Relaxed structures: Fm-3m LaS(100) on Fm-3m TaC(100)

5 cells of LaS(100) on 9 of TaC(100), with [031] along [011]; the film is strained by +1.9% and +1.9% in the plane and −0.6% along its normal. The learned potential PET-MAD placed the film on the substrate, for up to three pairs of terminations. DFT then relaxed up to 6 Å on each side of the interface, with the rest of the substrate held and the rest of the film rigid, and the same atoms of each slab alone.

The interface (54 C, 20 La, 20 S and 54 Ta atoms), relaxed in r2SCAN+rVV10:
148
Lattice="9.4512 0 0 0 9.4512 0 0 0 38.4" pbc="T T F"
C 0.004 0.003 7.663
C 3.154 0.003 7.663
C 6.304 0.003 7.663
C 0.004 3.153 7.663
C 3.154 3.153 7.663
C 6.304 3.153 7.663
C 0.004 6.303 7.663
C 3.154 6.303 7.663
C 6.304 6.303 7.663
Ta 1.579 1.579 7.885
Ta 4.73 1.579 7.885
Ta 7.88 1.579 7.885
Ta 1.579 4.73 7.885
Ta 4.73 4.73 7.885
Ta 7.88 4.73 7.885
Ta 1.579 7.88 7.885
Ta 4.73 7.88 7.885
Ta 7.88 7.88 7.885
C 1.576 1.576 9.943
C 4.726 1.576 9.943
C 7.877 1.576 9.943
C 1.576 4.726 9.943
C 4.726 4.726 9.943
C 7.877 4.726 9.943
C 1.576 7.876 9.943
C 4.726 7.876 9.943
C 7.877 7.876 9.943
Ta 0 0 10.022
Ta 3.151 0 10.022
Ta 6.301 0 10.022
Ta 0 3.15 10.022
Ta 3.151 3.15 10.022
Ta 6.301 3.15 10.022
Ta 0 6.301 10.022
Ta 3.151 6.301 10.022
Ta 6.301 6.301 10.022
C 0 0 12.194
C 3.15 0 12.194
C 6.301 0 12.194
Ta 1.575 1.575 12.194
Ta 4.726 1.575 12.194
Ta 7.876 1.575 12.194
C 0 3.15 12.194
C 3.15 3.15 12.194
C 6.301 3.15 12.194
Ta 1.575 4.726 12.194
Ta 4.726 4.726 12.194
Ta 7.876 4.726 12.194
C 0 6.301 12.194
C 3.15 6.301 12.194
C 6.301 6.301 12.194
Ta 1.575 7.876 12.194
Ta 4.726 7.876 12.194
Ta 7.876 7.876 12.194
Ta 0.002 0.004 14.441
Ta 6.295 0.006 14.445
C 1.58 1.577 14.398
C 4.724 1.578 14.398
C 7.878 1.578 14.38
Ta 6.3 3.153 14.44
Ta 9.448 3.15 14.44
C 1.574 4.721 14.396
C 4.724 4.727 14.397
C 7.875 4.726 14.386
Ta 0.008 6.297 14.444
Ta 3.148 6.3 14.439
Ta 6.295 6.292 14.448
C 1.578 7.876 14.38
C 4.726 7.877 14.386
C 7.873 7.874 14.392
Ta 3.152 9.448 14.441
Ta 3.153 3.155 14.463
C 0.009 0.016 16.641
C 6.282 0.009 16.649
Ta 7.855 1.526 16.569
Ta 1.61 1.591 16.606
Ta 4.708 1.612 16.606
C 9.434 3.14 16.63
C 6.322 3.16 16.627
Ta 1.591 4.696 16.602
Ta 4.692 4.705 16.604
Ta 7.899 4.77 16.578
C 0.012 6.294 16.645
C 3.141 6.32 16.625
Ta 1.529 7.897 16.568
Ta 4.77 7.857 16.579
Ta 7.873 7.88 16.593
C 3.16 9.433 16.633
C 3.147 3.15 16.698
C 6.292 6.286 16.654
Ta 9.434 0.002 18.715
Ta 9.429 3.088 18.681
Ta 6.337 3.197 18.674
Ta 0.003 6.329 18.719
Ta 3.094 6.326 18.67
Ta 6.316 6.291 18.731
Ta 3.2 9.42 18.687
Ta 6.293 9.446 18.723
Ta 3.142 3.157 18.825
C 7.851 1.588 18.895
C 7.911 4.708 18.936
C 4.709 7.843 18.931
C 1.589 7.902 18.899
C 4.76 1.583 19.049
C 7.872 7.879 19.022
C 1.578 1.537 19.051
C 1.532 4.728 19.051
C 4.723 4.762 19.053
La 1.956 0.498 21.64
La 0.236 4.364 21.626
La 5.821 2.17 21.656
La 4.155 6.092 21.656
La 7.808 8.01 21.683
S 3.056 3.277 21.929
S 8.668 1.44 22.034
S 6.873 5.151 22.022
S 1.205 7.099 22.028
S 4.906 8.899 22.034
S 2.099 0.459 24.732
S 5.876 2.338 24.731
S 0.225 4.236 24.725
S 3.998 6.109 24.727
La 8.72 1.405 24.847
La 3.049 3.281 24.842
La 6.831 5.172 24.848
La 1.166 7.065 24.846
S 7.778 8.012 24.756
La 4.933 8.956 24.851
La 2.105 0.45 27.745
S 8.717 1.397 27.733
La 5.885 2.34 27.745
S 3.047 3.287 27.733
La 0.214 4.231 27.745
S 6.827 5.177 27.733
La 3.995 6.121 27.745
S 1.156 7.067 27.733
La 7.775 8.011 27.745
S 4.937 8.958 27.733
La 8.718 1.394 30.515
La 3.048 3.285 30.515
La 6.828 5.175 30.515
La 1.157 7.065 30.515
La 4.938 8.955 30.515
S 2.103 0.451 30.756
S 5.884 2.341 30.756
S 0.213 4.231 30.756
S 3.994 6.122 30.756
S 7.774 8.012 30.756

The strained slab of Fm-3m LaS(100) alone (20 La and 20 S atoms), relaxed in r2SCAN+rVV10:
40
Lattice="9.4512 0 0 0 9.4512 0 0 0 22.4" pbc="T T F"
S 8.714 1.41 6.706
S 3.044 3.301 6.706
S 6.824 5.191 6.706
S 1.153 7.081 6.706
S 4.934 8.971 6.706
La 2.099 0.465 6.944
La 5.879 2.355 6.944
La 0.208 4.246 6.944
La 3.989 6.136 6.944
La 7.769 8.026 6.944
La 8.715 1.41 9.72
La 3.044 3.301 9.72
La 6.825 5.191 9.72
La 1.154 7.081 9.72
La 4.934 8.971 9.72
S 2.099 0.465 9.751
S 5.88 2.355 9.751
S 0.209 4.246 9.751
S 3.99 6.136 9.751
S 7.77 8.026 9.751
S 8.713 1.411 12.646
S 3.043 3.301 12.646
S 6.823 5.191 12.646
S 1.152 7.081 12.646
S 4.933 8.972 12.646
La 2.101 0.464 12.657
La 5.881 2.354 12.657
La 0.21 4.244 12.657
La 3.991 6.135 12.657
La 7.771 8.025 12.657
La 8.714 1.408 15.428
La 3.044 3.298 15.428
La 6.824 5.189 15.428
La 1.153 7.079 15.428
La 4.934 8.969 15.428
S 2.099 0.465 15.668
S 5.88 2.355 15.668
S 0.209 4.245 15.668
S 3.99 6.135 15.668
S 7.77 8.026 15.668
